Relaxed point defects in ZrReSi (P-62m)

Each is one defect in a periodic cell, named by the atoms that it adds and removes. Nearby atoms may have rearranged, and its site needn't be the most stable one. Unless it was free, the lattice is the bulk crystal's, which may come from another functional.

Ni in place of one Si atom (NiRe18Si17Zr18), relaxed in r2SCAN:
54
Lattice="6.9724 0 -6.8464 -3.4862 6.0382 -6.8464 3.4862 6.0382 6.8464" pbc="T T T"
Si 3.493 6.038 -10.269
Re 4.377 4.501 -8.562
Re 1.711 6.043 -8.562
Re 4.37 7.579 -8.55
Zr 5.582 2.428 -6.82
Zr 2.084 3.604 -6.846
Si -3.479 6.038 -6.848
Zr -0.677 6.041 -6.846
Si 3.482 6.032 -6.848
Zr 6.284 6.029 -6.82
Zr 2.086 8.475 -6.848
Zr 5.562 9.645 -6.848
Si 3.48 2.005 -5.134
Si 0 4.025 -5.142
Ni 6.972 4.025 -5.133
Re 4.345 4.496 -5.134
Re 1.704 6.048 -5.137
Re -2.58 7.553 -5.134
Re 4.367 7.572 -5.135
Si 0.009 8.05 -5.134
Si 6.969 8.06 -5.134
Si 3.486 10.064 -5.128
Zr 5.576 2.429 -3.45
Zr 6.288 6.033 -3.45
Zr 2.083 3.606 -3.424
Zr -0.678 6.039 -3.424
Si 3.482 6.032 -3.423
Zr 2.084 8.473 -3.419
Zr 5.565 9.645 -3.419
Re 0.886 1.54 -1.716
Si 3.487 2.022 -1.711
Si 0 4.025 -1.717
Si 6.972 4.025 -1.71
Re 4.379 4.503 -1.704
Re 1.709 6.036 -1.716
Re 8.682 6.033 -1.704
Re 4.377 7.573 -1.715
Si -0.009 8.047 -1.711
Si 6.98 8.045 -1.711
Si 3.486 10.064 -1.706
Re 0.884 10.537 -1.715
Zr 2.079 3.62 0.026
Si 3.483 6.045 -0.001
Zr 6.297 6.033 -0.002
Zr 2.079 8.469 0
Re 4.374 4.508 1.712
Re 8.689 6.034 1.712
Re 1.721 6.066 1.712
Re 4.386 7.577 1.71
Re 0.883 10.528 1.71
Zr 2.081 3.614 3.396
Si 3.483 6.045 3.424
Zr 6.296 6.035 3.427
Zr 2.081 8.47 3.423
